Relaxed structures from a DFT study of SiCl4 adsorbed on α-cristobalite SiO2(101) with 4.9 single silanols per nm²

They can include metastable forms and reference structures, such as a clean host or a free molecule. Learned potentials proposed many of the starting structures, and made any amorphous part.

A slab (Cl4H16O64Si33), relaxed in r2SCAN+rVV10 with the first 40 atoms held:
117
Lattice="12.8567 0 0 -2.0524 12.6918 0 0 0 29" pbc="T T F"
H 7.08 2.814 5
H 3.353 5.987 5
H -0.375 9.16 5
H 8.755 12.333 5
H 1.73 0.184 5.474
H 10.859 3.357 5.474
H 7.132 6.53 5.474
H 3.405 9.703 5.474
O 5.86 1.102 6.332
O 2.133 4.275 6.332
O 11.262 7.448 6.332
O 7.535 10.621 6.332
Si 6.589 2.542 6.355
Si 2.862 5.715 6.355
Si -0.866 8.888 6.355
Si 8.264 12.061 6.355
Si 2.254 0.294 6.843
O 9.267 0.518 6.773
Si 11.383 3.467 6.843
O 5.539 3.691 6.773
Si 7.656 6.64 6.843
O 1.812 6.864 6.773
Si 3.929 9.813 6.843
O 10.941 10.037 6.773
O 0 2.816 6.898
O 9.129 5.989 6.898
O 5.402 9.162 6.898
O 1.675 12.335 6.898
Si 5.232 0.017 7.345
O 2.383 1.84 7.29
Si 1.505 3.19 7.345
O 11.512 5.013 7.29
Si 10.634 6.363 7.345
O 7.785 8.186 7.29
Si 6.907 9.536 7.345
O 4.058 11.358 7.29
O 7.806 2.577 7.414
O 4.078 5.75 7.414
O 0.351 8.923 7.414
O 9.48 12.096 7.414
Si 9.106 1.718 7.853
O 10.407 2.676 7.864
Si 5.377 4.892 7.852
O 6.68 5.847 7.864
Si 1.651 8.065 7.854
O 2.953 9.021 7.863
Si 10.78 11.238 7.853
O -0.775 12.194 7.863
O 5.25 0.658 8.825
O 1.521 3.834 8.823
O 10.652 7.008 8.823
O 6.919 10.179 8.824
O 8.925 1.137 9.349
O 5.177 4.322 9.35
O 1.462 7.493 9.354
O 10.591 10.662 9.351
O 0.049 2.189 10.244
O 9.179 5.367 10.245
O 5.453 8.529 10.245
O 1.724 11.702 10.244
Si 4.569 0.424 10.263
Si 0.842 3.602 10.263
Si 9.972 6.779 10.263
Si 6.24 9.945 10.264
O 3.557 1.639 10.588
O -0.169 4.817 10.592
O 8.962 7.995 10.588
O 5.224 11.155 10.596
Si 9.383 1.364 10.887
Si 5.649 4.539 10.885
Si 1.924 7.711 10.893
Si 11.055 10.884 10.889
O 7.121 3.932 11.125
O 10.853 0.765 11.165
O 9.494 2.936 11.234
O 3.394 7.105 11.154
O -0.333 10.276 11.152
O -1.681 12.453 11.247
O 5.767 6.104 11.258
O 2.041 9.279 11.259
O 5.725 0.446 11.396
Si 12.403 1.141 11.382
O 2.001 3.619 11.393
Si 8.666 4.312 11.371
O 11.13 6.798 11.393
Si 4.942 7.485 11.385
O 7.4 9.97 11.393
Si 1.214 10.658 11.383
Si 3.325 2.756 11.74
Si -0.405 5.933 11.746
Si 8.725 9.11 11.743
Si 4.999 12.278 11.746
O 8.323 0.58 11.824
O 4.596 3.753 11.831
O 0.865 6.93 11.836
O 9.993 10.11 11.835
O -0.204 1.814 12.845
O 8.89 4.978 12.843
O 5.178 8.164 12.847
O 1.447 11.34 12.845
H 0.706 1.775 13.172
O 2.978 2.033 13.157
H 9.792 4.923 13.191
O -0.762 5.208 13.159
H 6.083 8.116 13.185
O 8.372 8.384 13.157
H 2.349 11.294 13.188
O 4.659 11.561 13.168
H 3.382 1.178 13.339
H -0.357 4.356 13.348
H 8.784 7.534 13.345
H 5.059 10.703 13.345
Cl 6.653 2.496 14.158
Cl 9.932 2.095 14.56
Si 8.176 2.487 15.488
Cl 8.292 4.296 16.387
Cl 7.834 1.061 16.882

A slab (Cl4H16O64Si33), relaxed in r2SCAN+rVV10 with the first 40 atoms held:
117
Lattice="12.8567 0 0 -2.0524 12.6918 0 0 0 29" pbc="T T F"
H 7.08 2.814 5
H 3.353 5.987 5
H -0.375 9.16 5
H 8.755 12.333 5
H 1.73 0.184 5.474
H 10.859 3.357 5.474
H 7.132 6.53 5.474
H 3.405 9.703 5.474
O 5.86 1.102 6.332
O 2.133 4.275 6.332
O 11.262 7.448 6.332
O 7.535 10.621 6.332
Si 6.589 2.542 6.355
Si 2.862 5.715 6.355
Si -0.866 8.888 6.355
Si 8.264 12.061 6.355
Si 2.254 0.294 6.843
O 9.267 0.518 6.773
Si 11.383 3.467 6.843
O 5.539 3.691 6.773
Si 7.656 6.64 6.843
O 1.812 6.864 6.773
Si 3.929 9.813 6.843
O 10.941 10.037 6.773
O 0 2.816 6.898
O 9.129 5.989 6.898
O 5.402 9.162 6.898
O 1.675 12.335 6.898
Si 5.232 0.017 7.345
O 2.383 1.84 7.29
Si 1.505 3.19 7.345
O 11.512 5.013 7.29
Si 10.634 6.363 7.345
O 7.785 8.186 7.29
Si 6.907 9.536 7.345
O 4.058 11.358 7.29
O 7.806 2.577 7.414
O 4.078 5.75 7.414
O 0.351 8.923 7.414
O 9.48 12.096 7.414
Si 9.107 1.719 7.853
O 10.408 2.676 7.863
Si 5.378 4.892 7.855
O 6.68 5.847 7.864
Si 1.651 8.068 7.853
O 2.955 9.02 7.864
Si 10.774 11.237 7.85
O -0.774 12.187 7.866
O 5.26 0.627 8.838
O 1.529 3.824 8.827
O 10.665 7.001 8.824
O 6.93 10.173 8.825
O 10.528 10.664 9.339
O 8.926 1.151 9.353
O 5.185 4.33 9.359
O 1.457 7.525 9.362
O 0.113 2.11 10.228
O 9.199 5.319 10.211
O 5.481 8.498 10.237
Si 4.608 0.377 10.29
Si 0.865 3.545 10.265
Si 9.985 6.734 10.256
Si 6.265 9.918 10.268
O 1.742 11.664 10.264
O 3.596 1.595 10.613
O -0.182 4.727 10.607
O 8.962 7.934 10.594
O 5.247 11.12 10.612
Si 9.398 1.356 10.89
Si 5.655 4.528 10.898
Si 1.916 7.694 10.905
Si 11.037 10.831 10.865
O -0.348 10.191 11.007
O 10.872 0.749 11.135
O 7.13 3.923 11.136
O 3.397 7.105 11.137
O 9.512 2.922 11.275
O 5.763 6.09 11.297
O -1.681 12.385 11.282
O 5.76 0.38 11.422
Si 12.425 1.092 11.376
O 2.025 3.578 11.393
Si 8.678 4.298 11.366
O 11.14 6.737 11.39
Si 4.943 7.478 11.382
O 2 9.244 11.376
O 7.429 9.926 11.39
Si 1.163 10.628 11.368
Si -0.401 5.863 11.741
Si 8.737 9.048 11.75
O 8.343 0.579 11.828
Si 3.35 2.719 11.754
O 4.608 3.733 11.842
O 0.876 6.849 11.809
O 10.018 10.034 11.839
Si 5.05 12.233 11.781
O -0.196 1.793 12.83
O 8.902 5.017 12.816
O 5.142 8.189 12.838
O 1.28 11.412 12.791
H 0.71 1.751 13.168
O 3.007 1.994 13.171
H 9.799 4.956 13.172
O -0.74 5.153 13.169
H 6.042 8.177 13.192
O 8.398 8.31 13.161
H 4.868 10.551 13.23
O 4.888 11.514 13.221
H 3.38 1.115 13.308
H -0.394 4.265 13.31
H 8.693 7.397 13.261
H 1.517 10.902 13.572
Cl -0.235 8.573 14.391
Cl 2.338 6.467 14.726
Cl 2.722 9.695 15.28
Si 1.437 8.119 15.441
Cl 0.959 7.859 17.385

A slab (Cl4H16O64Si33), relaxed in r2SCAN+rVV10 with the first 40 atoms held:
117
Lattice="12.8567 0 0 -2.0524 12.6918 0 0 0 29" pbc="T T F"
H 7.08 2.814 5
H 3.353 5.987 5
H -0.375 9.16 5
H 8.755 12.333 5
H 1.73 0.184 5.474
H 10.859 3.357 5.474
H 7.132 6.53 5.474
H 3.405 9.703 5.474
O 5.86 1.102 6.332
O 2.133 4.275 6.332
O 11.262 7.448 6.332
O 7.535 10.621 6.332
Si 6.589 2.542 6.355
Si 2.862 5.715 6.355
Si -0.866 8.888 6.355
Si 8.264 12.061 6.355
Si 2.254 0.294 6.843
O 9.267 0.518 6.773
Si 11.383 3.467 6.843
O 5.539 3.691 6.773
Si 7.656 6.64 6.843
O 1.812 6.864 6.773
Si 3.929 9.813 6.843
O 10.941 10.037 6.773
O 0 2.816 6.898
O 9.129 5.989 6.898
O 5.402 9.162 6.898
O 1.675 12.335 6.898
Si 5.232 0.017 7.345
O 2.383 1.84 7.29
Si 1.505 3.19 7.345
O 11.512 5.013 7.29
Si 10.634 6.363 7.345
O 7.785 8.186 7.29
Si 6.907 9.536 7.345
O 4.058 11.358 7.29
O 7.806 2.577 7.414
O 4.078 5.75 7.414
O 0.351 8.923 7.414
O 9.48 12.096 7.414
Si 9.105 1.719 7.852
O 10.408 2.673 7.864
Si 5.378 4.892 7.853
O 6.68 5.848 7.863
Si 1.651 8.064 7.852
O 2.953 9.02 7.864
Si 10.78 11.237 7.853
O -0.775 12.194 7.863
O 5.247 0.656 8.826
O 1.52 3.832 8.825
O 10.65 7.007 8.823
O 6.928 10.177 8.824
O 1.461 7.486 9.35
O 10.597 10.655 9.349
O 8.902 1.151 9.351
O 5.189 4.322 9.354
O 9.193 5.346 10.239
O 5.454 8.526 10.238
Si 4.572 0.423 10.269
O 0.059 2.183 10.252
Si 0.846 3.598 10.268
Si 9.972 6.766 10.261
Si 6.247 9.939 10.262
O 1.724 11.704 10.251
O 3.564 1.639 10.604
O -0.168 4.811 10.599
O 8.948 7.971 10.592
O 5.234 11.153 10.587
Si 9.377 1.362 10.885
Si 5.657 4.539 10.891
Si 1.928 7.705 10.886
Si 11.056 10.873 10.888
O 10.849 0.752 11.117
O 7.128 3.931 11.146
O 3.398 7.097 11.144
O 2.049 9.273 11.246
O -0.329 10.272 11.159
O -1.689 12.443 11.244
O 9.498 2.926 11.267
O 5.776 6.106 11.261
O 5.732 0.437 11.398
Si 12.393 1.129 11.374
O 2.007 3.623 11.395
Si 8.675 4.309 11.381
O 11.132 6.795 11.389
Si 4.944 7.483 11.377
O 7.402 9.956 11.395
Si 1.22 10.65 11.383
Si -0.403 5.934 11.746
Si 8.725 9.092 11.744
Si 5.005 12.267 11.743
O 8.325 0.576 11.832
Si 3.329 2.762 11.752
O 4.6 3.759 11.837
O 0.869 6.929 11.833
O 9.999 10.083 11.823
O -0.251 1.794 12.847
O 8.905 4.999 12.84
O 5.172 8.172 12.838
O 1.461 11.313 12.852
H 0.641 1.717 13.215
O 2.977 2.051 13.173
H 9.808 4.953 13.184
O -0.76 5.221 13.166
H 6.072 8.115 13.187
O 8.386 8.369 13.164
H 2.365 11.263 13.19
O 4.671 11.535 13.159
H 8.767 7.498 13.322
H 5.055 10.665 13.316
H 3.403 1.214 13.381
H -0.343 4.377 13.365
Cl 8.291 11.996 14.149
Cl -1.29 11.602 14.569
Si 9.806 12.004 15.486
Cl 11.971 1.132 16.364
Cl 9.457 10.596 16.896

A slab (Cl4H16O64Si33), relaxed in r2SCAN+rVV10 with the first 40 atoms held:
117
Lattice="12.8567 0 0 -2.0524 12.6918 0 0 0 29" pbc="T T F"
H 7.08 2.814 5
H 3.353 5.987 5
H -0.375 9.16 5
H 8.755 12.333 5
H 1.73 0.184 5.474
H 10.859 3.357 5.474
H 7.132 6.53 5.474
H 3.405 9.703 5.474
O 5.86 1.102 6.332
O 2.133 4.275 6.332
O 11.262 7.448 6.332
O 7.535 10.621 6.332
Si 6.589 2.542 6.355
Si 2.862 5.715 6.355
Si -0.866 8.888 6.355
Si 8.264 12.061 6.355
Si 2.254 0.294 6.843
O 9.267 0.518 6.773
Si 11.383 3.467 6.843
O 5.539 3.691 6.773
Si 7.656 6.64 6.843
O 1.812 6.864 6.773
Si 3.929 9.813 6.843
O 10.941 10.037 6.773
O 0 2.816 6.898
O 9.129 5.989 6.898
O 5.402 9.162 6.898
O 1.675 12.335 6.898
Si 5.232 0.017 7.345
O 2.383 1.84 7.29
Si 1.505 3.19 7.345
O 11.512 5.013 7.29
Si 10.634 6.363 7.345
O 7.785 8.186 7.29
Si 6.907 9.536 7.345
O 4.058 11.358 7.29
O 7.806 2.577 7.414
O 4.078 5.75 7.414
O 0.351 8.923 7.414
O 9.48 12.096 7.414
Si 9.106 1.72 7.851
O 10.408 2.676 7.863
Si 5.378 4.891 7.852
O 6.679 5.848 7.863
Si 1.65 8.064 7.853
O 2.952 9.02 7.864
Si 10.781 11.238 7.852
O -0.775 12.195 7.863
O 5.25 0.661 8.822
O 1.523 3.834 8.823
O 10.652 7.009 8.822
O 6.904 10.175 8.828
O 8.925 1.145 9.35
O 5.192 4.302 9.345
O 1.453 7.488 9.35
O 10.598 10.669 9.353
O 0.054 2.184 10.242
O 9.166 5.371 10.235
O 1.736 11.699 10.243
Si 4.568 0.427 10.26
Si 0.843 3.6 10.261
Si 9.967 6.778 10.259
O 5.442 8.547 10.282
Si 6.238 9.957 10.28
O 3.549 1.638 10.582
O -0.172 4.812 10.586
O 8.959 7.995 10.587
O 5.244 11.182 10.624
Si 9.389 1.383 10.883
Si 5.655 4.53 10.882
Si 1.923 7.701 10.886
Si 11.066 10.885 10.89
O 3.388 7.08 11.135
O 10.853 0.765 11.162
O 9.516 2.953 11.233
O 7.126 3.925 11.152
O 5.771 6.1 11.226
O -0.32 10.283 11.153
O 2.048 9.268 11.251
O -1.684 12.453 11.262
O 5.721 0.459 11.393
Si 12.404 1.143 11.384
O 2 3.62 11.393
Si 8.671 4.321 11.374
O 11.124 6.79 11.391
Si 4.931 7.469 11.39
O 7.413 9.977 11.394
Si 1.23 10.652 11.382
Si 3.324 2.755 11.737
Si -0.408 5.928 11.739
Si 8.733 9.112 11.74
O 8.324 0.625 11.833
O 4.595 3.75 11.827
O 0.86 6.927 11.833
O 10.012 10.097 11.83
Si 5.004 12.316 11.76
O -0.216 1.826 12.845
O 8.912 4.995 12.838
O 1.472 11.328 12.845
O 5.13 8.089 12.877
H 0.691 1.783 13.18
O 2.972 2.026 13.151
H 9.821 4.954 13.167
O -0.762 5.196 13.152
H 6.036 8.128 13.21
O 8.387 8.395 13.16
H 2.375 11.273 13.187
O 4.643 11.652 13.199
H 3.38 1.171 13.328
H -0.373 4.33 13.315
H 8.792 7.542 13.349
H 5.238 11.007 13.596
Cl 8.291 11.906 14.127
Cl 6.284 9.73 15.573
Si 7.985 10.826 15.803
Cl 9.55 9.603 16.156
Cl 7.738 12.075 17.373
